Relaxed structures: Fm-3m LiCl(100) on P4/nmm LaSF(001)

5 cells of LiCl(100) on 4 of LaSF(001), with [031] along [100]; the film is strained by +0.5% and +0.5% in the plane and −0.1% along its normal. The learned potential PET-MAD placed the film on the substrate, for up to three pairs of terminations. DFT then relaxed up to 6 Å on each side of the interface, with the rest of the substrate held and the rest of the film rigid, and the same atoms of each slab alone.

The interface (40 Cl, 24 F, 24 La, 40 Li and 24 S atoms), relaxed in r2SCAN+rVV10:
152
Lattice="8.0772 0 0 0 8.0772 0 0 0 53.76" pbc="T T F"
S 2.022 0.001 7.037
S 6.06 0.001 7.037
S 2.022 4.04 7.037
S 6.06 4.04 7.037
La 0.004 2.014 7.932
La 4.043 2.014 7.932
La 0.004 6.053 7.932
La 4.043 6.053 7.932
F 2.022 2.016 9.547
F 6.06 2.016 9.547
F 0.006 4.034 9.549
F 4.044 4.034 9.549
F 2.022 6.054 9.547
F 6.06 6.054 9.547
F 0.006 8.072 9.549
F 4.044 8.072 9.549
La 2.022 4.037 11.153
La 6.06 4.037 11.153
La 2.022 8.076 11.153
La 6.06 8.076 11.153
S 0 2.019 11.977
S 4.039 2.019 11.977
S 0 6.058 11.977
S 4.039 6.058 11.977
S 2.019 0 14.083
S 6.058 0 14.083
S 2.019 4.039 14.083
S 6.058 4.039 14.083
La 0 2.019 14.905
La 4.039 2.019 14.905
La 0 6.058 14.905
La 4.039 6.058 14.905
F 0 0 16.496
F 4.039 0 16.496
F 2.019 2.019 16.496
F 6.058 2.019 16.496
F 0 4.039 16.496
F 4.039 4.039 16.496
F 2.019 6.058 16.496
F 6.058 6.058 16.496
La 2.019 0 18.087
La 6.058 0 18.087
La 2.019 4.039 18.087
La 6.058 4.039 18.087
S 0 2.019 18.91
S 4.039 2.019 18.91
S 0 6.058 18.91
S 4.039 6.058 18.91
S 2.019 0 21.015
S 6.058 0 21.015
S 2.019 4.039 21.015
S 6.058 4.039 21.015
La 0.015 2.021 21.842
La 4.038 2.03 21.844
La 0.006 6.045 21.839
La 4.029 6.056 21.829
F 2.046 2.023 23.427
F 6.075 2.023 23.396
F 0.012 4.033 23.423
F 4.038 4.078 23.449
F 2.026 6.05 23.447
F 6.035 6.057 23.426
F 0.005 8.047 23.408
F 4.037 8.071 23.415
La 6.058 0.006 24.969
La 6.079 4.042 24.976
La 2.015 8.069 24.986
La 2.045 4.032 25.148
S 0.026 1.972 25.836
S 4.114 2.037 25.85
S 8.042 6.017 25.887
S 4.017 6.139 25.95
Cl 2.375 3.944 28.35
Li 3.548 6.361 28.576
Li 0.146 4.895 28.896
Cl 5.843 5.47 28.928
Cl 1.044 7.318 28.903
Cl 4.287 0.643 29.004
Li 1.647 1.618 29.034
Li 5.022 2.993 29.041
Cl 7.363 2.338 29.107
Li 6.697 8.028 29.194
Li 5.816 5.537 31.435
Li 1.06 7.187 31.429
Li 4.213 0.653 31.453
Cl 1.82 1.579 31.484
Li 7.441 2.366 31.506
Cl 4.958 3.147 31.497
Cl 0.224 4.778 31.453
Cl 3.407 6.324 31.462
Li 2.591 3.989 31.615
Cl 6.667 7.952 31.557
Cl 4.229 0.716 34.03
Li 1.806 1.524 34.03
Cl 7.46 2.332 34.03
Li 5.037 3.139 34.03
Cl 2.613 3.947 34.03
Li 0.19 4.755 34.03
Cl 5.844 5.562 34.03
Li 3.421 6.37 34.03
Cl 0.998 7.178 34.03
Li 6.652 7.986 34.03
Li 4.229 0.716 36.568
Cl 1.806 1.524 36.568
Li 7.46 2.332 36.568
Cl 5.037 3.139 36.568
Li 2.613 3.947 36.568
Cl 0.19 4.755 36.568
Li 5.844 5.562 36.568
Cl 3.421 6.37 36.568
Li 0.998 7.178 36.568
Cl 6.652 7.986 36.568
Cl 4.229 0.716 39.107
Li 1.806 1.524 39.107
Cl 7.46 2.332 39.107
Li 5.037 3.139 39.107
Cl 2.613 3.947 39.107
Li 0.19 4.755 39.107
Cl 5.844 5.562 39.107
Li 3.421 6.37 39.107
Cl 0.998 7.178 39.107
Li 6.652 7.986 39.107
Li 4.229 0.716 41.645
Cl 1.806 1.524 41.645
Li 7.46 2.332 41.645
Cl 5.037 3.139 41.645
Li 2.613 3.947 41.645
Cl 0.19 4.755 41.645
Li 5.844 5.562 41.645
Cl 3.421 6.37 41.645
Li 0.998 7.178 41.645
Cl 6.652 7.986 41.645
Cl 4.228 0.714 44.155
Li 1.817 1.529 44.22
Cl 7.459 2.329 44.155
Li 5.047 3.145 44.22
Cl 2.612 3.945 44.155
Li 0.201 4.76 44.22
Cl 5.843 5.56 44.155
Li 3.432 6.376 44.22
Cl 0.997 7.176 44.155
Li 6.663 7.991 44.22
Li 4.233 0.718 46.579
Li 7.464 2.334 46.579
Li 2.618 3.949 46.579
Li 5.849 5.565 46.579
Li 1.002 7.18 46.579
Cl 1.808 1.522 46.754
Cl 5.039 3.138 46.754
Cl 0.192 4.753 46.754
Cl 3.423 6.369 46.754
Cl 6.654 7.984 46.754

The strained slab of Fm-3m LiCl(100) alone (40 Cl and 40 Li atoms), relaxed in r2SCAN+rVV10:
80
Lattice="8.0772 0 0 0 8.0772 0 0 0 32" pbc="T T F"
Cl 4.253 0.715 7.083
Cl 7.479 2.333 7.085
Cl 2.635 3.947 7.089
Cl 5.865 5.564 7.086
Cl 1.018 7.178 7.09
Li 1.826 1.518 7.267
Li 5.051 3.144 7.269
Li 0.206 4.75 7.269
Li 3.436 6.37 7.268
Li 6.659 7.982 7.273
Li 4.248 0.718 9.609
Li 7.484 2.331 9.603
Li 2.638 3.951 9.613
Li 5.866 5.564 9.613
Li 1.024 7.179 9.61
Cl 1.827 1.525 9.682
Cl 5.057 3.141 9.682
Cl 0.209 4.757 9.684
Cl 3.442 6.373 9.683
Cl 6.671 7.99 9.683
Cl 4.249 0.72 12.193
Li 1.826 1.528 12.193
Cl 7.48 2.336 12.193
Li 5.057 3.143 12.193
Cl 2.634 3.951 12.193
Li 0.21 4.759 12.193
Cl 5.864 5.567 12.193
Li 3.441 6.374 12.193
Cl 1.018 7.182 12.193
Li 6.672 7.99 12.193
Li 4.249 0.72 14.732
Cl 1.826 1.528 14.732
Li 7.48 2.336 14.732
Cl 5.057 3.143 14.732
Li 2.634 3.951 14.732
Cl 0.21 4.759 14.732
Li 5.864 5.567 14.732
Cl 3.441 6.374 14.732
Li 1.018 7.182 14.732
Cl 6.672 7.99 14.732
Cl 4.249 0.72 17.27
Li 1.826 1.528 17.27
Cl 7.48 2.336 17.27
Li 5.057 3.143 17.27
Cl 2.634 3.951 17.27
Li 0.21 4.759 17.27
Cl 5.864 5.567 17.27
Li 3.441 6.374 17.27
Cl 1.018 7.182 17.27
Li 6.672 7.99 17.27
Li 4.249 0.72 19.808
Cl 1.826 1.528 19.808
Li 7.48 2.336 19.808
Cl 5.057 3.143 19.808
Li 2.634 3.951 19.808
Cl 0.21 4.759 19.808
Li 5.864 5.567 19.808
Cl 3.441 6.374 19.808
Li 1.018 7.182 19.808
Cl 6.672 7.99 19.808
Cl 4.248 0.718 22.318
Cl 7.479 2.334 22.318
Cl 2.632 3.949 22.318
Cl 5.863 5.564 22.318
Cl 1.017 7.18 22.318
Li 1.837 1.534 22.383
Li 5.068 3.149 22.383
Li 0.221 4.764 22.383
Li 3.452 6.38 22.383
Li 6.683 7.995 22.383
Li 4.253 0.723 24.742
Li 7.484 2.338 24.742
Li 2.638 3.953 24.742
Li 5.869 5.569 24.742
Li 1.023 7.184 24.742
Cl 1.828 1.526 24.917
Cl 5.059 3.142 24.917
Cl 0.213 4.757 24.917
Cl 3.443 6.373 24.917
Cl 6.674 7.988 24.917
